Relaxed surfaces of KGe3P3 (Pnma)

Miller indices refer to the conventional cell with roughly a = 9.8 Å, b = 3.7 Å, c = 18.7 Å. A slab's termination, or an adsorbate's site, needn't be the most stable one. Unless it was free, the lattice is the bulk crystal's, which may come from another functional.

A (210) slab (48 Ge, 16 K and 48 P atoms), relaxed in r2SCAN+rVV10 with the first 36 atoms held:
112
Lattice="12.1798 0 0 0 18.8091 0 0 0 27.2921" pbc="T T F"
P 5.564 12.023 11.471
P 11.654 16.191 11.471
P 9.251 10.972 11.953
P 3.161 17.242 11.953
P 6.821 1.567 12.415
P 0.731 7.837 12.415
K 1.397 1.002 12.915
P 10.508 2.618 12.897
P 4.418 6.786 12.897
K 7.487 8.402 12.915
P 1.563 4.232 13.04
P 7.653 5.172 13.04
Ge 4.64 2.365 13.064
Ge 10.73 7.04 13.064
Ge 8.272 2.99 13.505
Ge 2.182 6.414 13.505
Ge 11.482 4.654 13.629
Ge 5.393 4.751 13.629
Ge 2.392 14.058 13.663
Ge 8.482 14.155 13.663
Ge 5.603 12.395 13.787
Ge 11.693 15.819 13.787
Ge 9.234 11.769 14.228
Ge 3.145 16.444 14.228
P 0.132 13.637 14.252
P 6.222 14.577 14.252
K 0.298 10.407 14.377
P 3.367 12.023 14.395
P 9.457 16.191 14.395
K 6.388 17.807 14.377
P 7.054 10.972 14.877
P 0.964 17.242 14.877
P 4.624 1.567 15.339
P 10.714 7.837 15.339
P 8.31 2.618 15.822
P 2.221 6.786 15.822
Ge 10.429 12.222 7.766
Ge 10.424 3.616 8.082
P 4.758 13.684 8.339
Ge 7.061 13.912 8.419
K 11.274 17.872 8.399
P 8.086 11.873 8.499
P 11.244 14.387 8.515
P 2.163 16.68 8.535
K 5.603 9.58 8.604
Ge 4.296 15.995 8.575
Ge 1.103 13.037 8.803
Ge 8.1 16.04 9.193
P 11.908 11.088 9.305
P 9.229 1.748 9.352
P 6.013 17.22 9.432
K 3.795 0.94 9.51
P 0.383 2.733 9.604
P 3.111 7.91 9.755
K 10.034 8.416 9.842
P 6.706 6.826 9.888
P 3.876 4.127 9.996
P 9.962 5.174 10.016
Ge 6.973 2.464 10.089
Ge 1.228 6.815 10.339
Ge 4.565 6.279 10.482
Ge 1.714 4.38 10.633
Ge 7.685 4.876 10.625
Ge 10.574 3.057 10.682
Ge 4.5 13.937 10.695
Ge 10.757 14.138 10.748
Ge 1.715 15.962 10.705
Ge 7.792 12.337 10.799
P 2.204 13.713 11.182
P 8.452 14.549 11.221
K 2.416 10.504 11.33
Ge 11.428 11.836 11.504
Ge 5.259 16.235 11.486
K 9.122 18.294 11.728
K 4.753 8.89 15.564
Ge 2.447 2.432 15.788
Ge 8.615 6.83 15.806
K 11.459 1.099 15.962
P 11.671 4.309 16.11
P 5.423 5.144 16.071
Ge 6.083 2.932 16.493
Ge 3.118 4.734 16.544
Ge 9.375 4.533 16.597
Ge 12.159 6.558 16.587
Ge 3.301 12.461 16.61
Ge 12.161 13.785 16.659
Ge 6.19 14.281 16.667
Ge 9.309 15.683 16.81
Ge 0.467 16.22 16.954
Ge 6.901 11.868 17.203
P 9.999 13.532 17.296
P 3.912 14.579 17.276
P 7.169 16.231 17.404
K 3.841 17.82 17.45
P 10.764 17.315 17.537
P 1.312 12.138 17.688
K 10.08 10.344 17.782
P 7.861 7.816 17.861
P 4.645 11.153 17.94
P 1.967 1.684 17.987
Ge 5.774 6.635 18.099
Ge 0.592 3.632 18.489
K 8.272 0.175 18.688
Ge 9.578 6.591 18.717
P 5.789 2.468 18.793
P 2.631 4.982 18.777
P 11.712 7.275 18.757
Ge 6.814 4.507 18.873
K 2.601 8.468 18.893
P 9.117 4.28 18.953
Ge 3.451 13.021 19.211
Ge 3.446 2.817 19.526

A (114) slab (48 Ge, 16 K and 48 P atoms), relaxed in r2SCAN+rVV10 with the first 42 atoms held:
112
Lattice="10.402 0 0 5.146 23.2683 0 0 0 26.5604" pbc="T T F"
Ge 13.958 21.31 11.259
P 7.61 15.58 11.387
Ge 1.138 0.012 11.544
P 2.74 12.202 11.498
Ge 7.863 2.676 11.775
P 10.882 7.487 11.848
K 9.033 18.492 11.752
Ge 4.254 1.818 11.89
Ge 5.7 14.207 11.916
K 11.018 4.23 11.956
P 4.153 8.675 12.003
P 11.983 20.296 12.02
Ge 11.139 11.154 12.22
P 7.298 10.434 12.328
P 14.682 22.914 12.763
Ge 10.842 22.194 12.871
P 2.279 1.405 13.089
K 5.816 5.85 13.136
P 9.997 13.052 13.072
P 5.953 2.593 13.244
Ge 2.179 8.262 13.201
Ge 5.878 19.141 13.175
Ge 8.971 7.404 13.316
K 12.947 14.856 13.34
Ge 5.294 10.068 13.547
P 8.838 21.146 13.594
P 3.968 17.768 13.705
Ge 8.023 12.038 13.833
Ge 12.671 19.294 14.027
P 6.324 13.564 14.155
P 11.856 10.186 14.266
Ge 4.998 21.264 14.312
Ge 6.577 0.66 14.543
K 7.747 16.476 14.52
P 9.595 5.471 14.616
K 9.731 2.214 14.724
Ge 4.414 12.191 14.685
Ge 8.113 23.07 14.659
P 2.867 6.659 14.771
P 10.697 18.28 14.788
Ge 9.852 9.138 14.988
P 6.012 8.418 15.096
Ge 8.103 14.01 7.667
K 6.301 19.285 7.714
P 6.992 1.853 8.017
Ge 10.034 0.164 8.115
Ge 10.864 11.608 8.164
Ge 9.939 15.659 8.236
Ge 2.215 1.649 8.339
P 6.996 22.38 8.283
P 4.143 13.204 8.486
P 8.994 17.717 8.462
K 10.202 20.98 8.485
Ge 8.987 3.243 8.569
P 11.992 9.641 9.038
P 5.08 11.312 9.045
Ge 7.369 16.084 9.05
P 13.378 22.205 9.229
Ge 5.878 3.33 9.365
K 2.528 6.593 9.434
P 8.672 12.502 9.491
Ge 12.395 13.107 9.493
P 10.733 1.666 9.868
P 3.655 3.15 10.002
Ge 7.111 0.785 10.152
K 7.242 8.085 10.166
P 11.303 15.14 10.18
P 7.552 4.553 10.274
Ge 3.403 10.318 10.399
K 4.032 16.702 10.385
Ge 7.234 21.304 10.436
Ge 10.203 9.439 10.603
Ge 6.598 12.101 10.74
P 10.156 23.15 10.829
P 5.305 19.807 10.907
Ge 9.37 14.08 11.07
P 13.374 20.981 15.464
Ge 9.631 20.211 15.553
P 8.746 11.04 15.837
P 6.208 22.553 15.913
P 4.638 0.638 16.037
Ge 7.709 5.255 16.016
Ge 11.282 6.211 16.06
Ge 4.452 17.307 16.09
Ge 3.988 8.241 16.16
P 7.846 19.002 16.489
Ge 6.808 9.989 16.589
K 11.805 12.492 16.613
Ge 11.33 17.413 16.817
P 5.112 11.506 16.948
P 13.009 15.889 16.938
P 10.46 8.18 17.06
K 4.565 4.724 17.193
Ge 14.11 19.528 17.158
Ge 10.502 21.913 17.241
P 7.836 3.411 17.457
P 1.111 4.461 17.532
K 5.795 14.584 17.547
Ge 6.839 20.855 17.503
Ge 8.452 7.08 17.596
Ge 3.473 9.963 17.843
K 13.51 23.254 17.798
K 2.25 1.302 18.191
P 12.003 19.128 18.228
Ge 9.349 19.106 18.337
Ge 9.367 4.858 18.359
P 4.846 7.925 18.432
P 6.921 8.647 18.527
P 9.844 16.787 18.549
P 4.986 20.556 18.773
P 8.744 21.368 18.863
Ge 12.259 16.893 19.314

A (203) slab (36 Ge, 12 K and 36 P atoms), relaxed in r2SCAN+rVV10 with the first 44 atoms held:
84
Lattice="3.6581 0 0 0 47.6287 0 0 0 30.261" pbc="T T F"
Ge 0.915 11.885 12.15
P 2.744 1.722 12.37
Ge 0.915 5.408 12.539
Ge 2.744 24.08 12.521
K 0.915 33.527 12.593
P 0.915 29.193 12.915
Ge 2.744 14.819 13.215
Ge 0.915 26.837 13.2
Ge 2.744 38.71 13.156
Ge 0.915 2.946 13.26
P 2.744 12.464 13.501
K 2.744 8.129 13.823
Ge 0.915 17.576 13.895
Ge 2.744 36.248 13.876
P 0.915 39.934 14.045
Ge 2.744 29.771 14.266
K 2.744 46.927 14.516
P 0.915 15.378 14.622
P 2.744 18.742 14.79
P 2.744 24.07 14.827
P 2.744 32.008 14.827
Ge 2.744 42.927 14.854
Ge 0.915 25.53 15.407
P 0.915 36.449 15.434
P 0.915 44.387 15.434
P 0.915 2.086 15.471
P 2.744 5.451 15.639
K 0.915 21.529 15.745
Ge 0.915 38.686 15.995
P 2.744 28.523 16.216
Ge 2.744 3.252 16.366
K 0.915 12.699 16.438
Ge 0.915 32.208 16.385
P 0.915 8.364 16.76
Ge 0.915 6.009 17.046
Ge 2.744 17.882 17.001
Ge 0.915 29.747 17.105
Ge 2.744 41.62 17.061
P 2.744 39.264 17.346
Ge 2.744 15.42 17.722
K 2.744 34.93 17.668
Ge 0.915 44.376 17.74
P 0.915 19.106 17.891
Ge 2.744 8.943 18.111
P 2.744 46.949 7.907
P 0.915 43.538 8.769
P 0.915 2.511 8.956
Ge 0.915 0.165 9.102
K 0.915 6.877 9.056
Ge 2.744 44.892 9.074
Ge 2.744 12.021 9.411
Ge 2.744 9.551 10.053
P 0.915 13.247 10.226
Ge 2.744 2.929 10.361
P 2.744 5.156 10.991
Ge 2.744 16.104 10.973
Ge 0.915 46.923 11.436
K 2.744 20.25 11.459
P 2.744 45.452 11.464
P 0.915 9.623 11.589
P 0.915 17.573 11.582
P 2.744 26.289 11.792
P 0.915 22.788 12.007
K 0.915 42.69 11.962
K 2.744 25.766 18.299
P 2.744 45.669 18.254
P 0.915 42.167 18.469
P 2.744 3.255 18.679
P 2.744 11.205 18.672
K 0.915 0.578 18.802
Ge 2.744 21.534 18.825
P 0.915 23.005 18.797
Ge 0.915 4.725 19.288
P 0.915 15.672 19.27
Ge 0.915 17.899 19.9
P 2.744 7.581 20.035
Ge 0.915 11.277 20.208
Ge 0.915 8.807 20.849
K 2.744 13.951 21.205
Ge 2.744 20.663 21.159
Ge 0.915 23.565 21.187
P 2.744 18.317 21.305
P 2.744 24.919 21.492
P 0.915 21.508 22.354

A (203) slab (60 Ge, 20 K and 60 P atoms), relaxed in r2SCAN+rVV10 with the first 44 atoms held:
140
Lattice="3.6581 0 0 0 47.6287 0 0 0 37.9518" pbc="T T F"
Ge 0.915 38.686 15.995
P 2.744 28.523 16.216
Ge 2.744 3.252 16.366
K 0.915 12.699 16.438
Ge 0.915 32.208 16.385
P 0.915 8.364 16.76
Ge 0.915 6.009 17.046
Ge 2.744 17.882 17.001
Ge 0.915 29.747 17.105
Ge 2.744 41.62 17.061
P 2.744 39.264 17.346
Ge 2.744 15.42 17.722
K 2.744 34.93 17.668
Ge 0.915 44.376 17.74
P 0.915 19.106 17.891
Ge 2.744 8.943 18.111
K 2.744 26.099 18.361
P 0.915 42.178 18.467
P 2.744 45.542 18.636
P 2.744 3.242 18.672
P 2.744 11.18 18.672
Ge 2.744 22.099 18.7
Ge 0.915 4.702 19.252
P 0.915 15.62 19.28
P 0.915 23.559 19.28
P 0.915 28.887 19.316
P 2.744 32.251 19.485
K 0.915 0.701 19.591
Ge 0.915 17.857 19.841
P 2.744 7.694 20.061
Ge 0.915 11.38 20.23
Ge 2.744 30.053 20.212
K 0.915 39.499 20.284
P 0.915 35.165 20.605
Ge 2.744 44.682 20.847
Ge 2.744 20.792 20.906
Ge 0.915 32.809 20.891
Ge 0.915 8.919 20.95
P 2.744 18.436 21.192
K 2.744 14.102 21.514
Ge 0.915 23.548 21.586
Ge 2.744 42.221 21.567
P 0.915 45.907 21.736
Ge 2.744 35.744 21.957
P 2.744 46.938 7.964
P 0.915 43.53 8.806
P 0.915 2.501 8.984
K 0.915 6.871 9.094
Ge 2.744 44.878 9.126
Ge 0.915 0.155 9.157
Ge 2.744 12.018 9.309
Ge 2.744 9.561 10.011
P 0.915 13.28 10.081
Ge 2.744 2.929 10.385
P 2.744 5.148 11.042
Ge 2.744 16.148 10.972
P 0.915 9.687 11.544
P 2.744 45.436 11.526
Ge 0.915 46.906 11.492
P 0.915 17.615 11.584
K 2.744 20.299 11.611
P 2.744 26.103 11.76
Ge 0.915 11.971 12.028
K 0.915 42.625 11.959
P 2.744 1.689 12.374
Ge 0.915 5.376 12.598
P 0.915 22.733 12.575
P 0.915 29.298 12.801
K 0.915 33.73 12.902
Ge 2.744 24.067 12.96
Ge 0.915 26.955 12.956
Ge 2.744 38.818 13.119
Ge 2.744 14.855 13.209
Ge 0.915 2.918 13.28
P 2.744 12.486 13.423
K 2.744 8.146 13.821
Ge 0.915 17.584 13.894
Ge 2.744 36.375 13.895
P 0.915 39.984 14.055
Ge 2.744 29.73 14.204
P 0.915 15.386 14.632
K 2.744 46.941 14.611
P 2.744 18.755 14.804
P 2.744 31.957 14.83
Ge 2.744 42.93 14.869
P 2.744 24.595 15.32
Ge 0.915 26.086 15.291
P 0.915 36.434 15.433
P 0.915 44.397 15.439
P 0.915 2.073 15.491
P 2.744 5.449 15.637
K 0.915 21.709 15.763
K 2.744 5.091 22.189
P 0.915 21.351 22.315
P 2.744 24.727 22.461
P 2.744 30.032 22.513
P 2.744 37.995 22.519
P 0.915 2.205 22.632
Ge 2.744 0.715 22.661
P 0.915 8.045 23.148
Ge 0.915 31.5 23.083
P 0.915 42.472 23.122
P 2.744 11.415 23.32
K 0.915 27.488 23.341
Ge 0.915 44.699 23.747
P 2.744 34.445 23.897
Ge 2.744 9.217 24.057
K 0.915 18.654 24.13
Ge 0.915 38.054 24.057
P 0.915 14.315 24.528
Ge 0.915 11.946 24.743
Ge 2.744 23.883 24.672
Ge 0.915 35.611 24.833
Ge 0.915 2.734 24.992
Ge 2.744 47.474 24.995
K 2.744 40.699 25.05
P 2.744 45.131 25.151
P 2.744 4.067 25.377
Ge 2.744 21.425 25.354
P 0.915 25.112 25.578
Ge 2.744 14.829 25.924
K 2.744 31.804 25.993
P 0.915 0.698 26.192
K 0.915 6.502 26.341
P 2.744 9.186 26.368
P 2.744 17.114 26.407
P 0.915 28.993 26.426
Ge 2.744 27.523 26.459
P 0.915 21.652 26.91
Ge 0.915 10.653 26.979
Ge 0.915 23.872 27.567
P 2.744 13.52 27.871
Ge 0.915 17.239 27.941
Ge 0.915 14.783 28.642
Ge 2.744 26.646 28.795
Ge 0.915 29.551 28.826
K 2.744 19.93 28.858
P 2.744 24.299 28.968
P 2.744 30.899 29.146
P 0.915 27.491 29.988

A (101) slab (24 Ge, 8 K and 24 P atoms), relaxed in r2SCAN+rVV10 with the first 36 atoms held:
56
Lattice="3.6581 0 0 0 21.1802 0 0 0 35.2093" pbc="T T F"
Ge 2.744 13.117 12.153
Ge 2.744 10.566 12.414
P 2.744 6.224 12.579
P 0.915 14.16 13.25
P 2.744 2.544 13.312
P 0.915 10.48 13.983
Ge 0.915 6.138 14.148
Ge 0.915 3.586 14.409
Ge 2.744 16.956 14.589
Ge 0.915 12.578 14.94
K 2.744 20.951 14.982
P 0.915 18.286 15.424
K 2.744 8.581 15.904
P 0.915 2.339 16.427
P 2.744 12.902 16.374
Ge 2.744 15.27 16.521
P 2.744 5.617 17.204
Ge 2.744 3.323 17.519
Ge 0.915 17.857 17.69
P 0.915 15.563 18.006
Ge 0.915 5.91 18.688
P 0.915 8.279 18.835
P 2.744 18.841 18.782
K 0.915 12.599 19.305
P 2.744 2.894 19.785
K 0.915 0.229 20.227
Ge 2.744 8.602 20.269
Ge 0.915 4.224 20.621
Ge 2.744 17.594 20.8
Ge 2.744 15.043 21.062
P 2.744 10.7 21.226
P 0.915 18.637 21.897
P 2.744 7.02 21.96
P 0.915 14.957 22.63
Ge 0.915 10.614 22.795
Ge 0.915 8.063 23.056
P 2.744 1.008 8.512
P 0.915 18.672 8.72
Ge 2.744 19.945 9.263
Ge 0.915 1.614 9.844
P 0.915 3.953 10.118
K 0.915 8.155 10.875
Ge 2.744 4.126 11.574
K 0.915 17.205 11.673
P 2.744 20.047 11.722
Ge 0.915 0.315 11.971
Ge 2.744 20.865 23.238
P 0.915 1.134 23.487
K 2.744 3.975 23.536
Ge 0.915 17.054 23.635
K 2.744 13.025 24.334
P 2.744 17.227 25.091
Ge 2.744 19.566 25.365
Ge 0.915 1.235 25.946
P 2.744 2.508 26.489
P 0.915 20.173 26.698

A (101) slab (36 Ge, 12 K and 36 P atoms), relaxed in r2SCAN+rVV10 with the first 34 atoms held:
84
Lattice="3.6581 0 0 0 21.1802 0 0 0 43.8566" pbc="T T F"
Ge 2.744 15.27 16.521
P 2.744 5.617 17.204
Ge 2.744 3.323 17.519
Ge 0.915 17.857 17.69
P 0.915 15.563 18.006
Ge 0.915 5.91 18.688
P 0.915 8.279 18.835
P 2.744 18.841 18.782
K 0.915 12.599 19.305
P 2.744 2.894 19.785
K 0.915 0.229 20.227
Ge 2.744 8.602 20.269
Ge 0.915 4.224 20.621
Ge 2.744 17.594 20.8
Ge 2.744 15.043 21.062
P 2.744 10.7 21.226
P 0.915 18.637 21.897
P 2.744 7.02 21.96
P 0.915 14.957 22.63
Ge 0.915 10.614 22.795
Ge 0.915 8.063 23.056
Ge 2.744 0.253 23.236
K 2.744 4.248 23.63
Ge 0.915 17.055 23.588
P 0.915 1.583 24.071
K 2.744 13.058 24.551
P 2.744 17.378 25.022
P 0.915 6.816 25.075
Ge 2.744 19.747 25.168
P 2.744 10.093 25.851
Ge 2.744 7.8 26.167
Ge 0.915 1.154 26.337
P 0.915 20.04 26.653
Ge 0.915 10.387 27.336
P 2.744 1.028 8.522
P 0.915 18.701 8.729
Ge 2.744 19.969 9.285
Ge 0.915 1.637 9.85
P 0.915 3.974 10.127
K 0.915 8.176 10.96
Ge 2.744 4.121 11.585
K 0.915 17.279 11.691
P 2.744 20.082 11.748
Ge 0.915 0.351 11.986
Ge 2.744 13.173 11.997
Ge 2.744 10.643 12.388
P 2.744 6.181 12.64
P 0.915 14.231 13.057
P 2.744 2.53 13.307
P 0.915 10.51 13.919
Ge 0.915 6.112 14.207
Ge 0.915 3.572 14.423
Ge 2.744 16.962 14.608
Ge 0.915 12.67 14.785
K 2.744 20.953 15.061
P 0.915 18.299 15.432
K 2.744 8.604 15.887
P 2.744 12.921 16.254
P 0.915 2.329 16.44
P 2.744 2.147 27.417
P 0.915 12.736 27.602
K 0.915 17.053 27.969
P 2.744 7.358 28.425
K 0.915 4.704 28.796
Ge 2.744 12.986 29.071
Ge 0.915 8.695 29.248
Ge 2.744 0.905 29.433
Ge 2.744 19.545 29.65
P 2.744 15.147 29.937
P 0.915 1.947 30.55
P 2.744 11.426 30.799
P 0.915 19.476 31.217
Ge 0.915 15.014 31.468
Ge 2.744 4.125 31.871
Ge 0.915 12.484 31.86
P 0.915 5.575 32.108
K 2.744 8.377 32.166
Ge 0.915 0.356 32.272
K 2.744 17.481 32.897
P 2.744 0.503 33.729
Ge 2.744 2.839 34.007
Ge 0.915 5.688 34.572
P 2.744 6.956 35.128
P 0.915 3.449 35.334
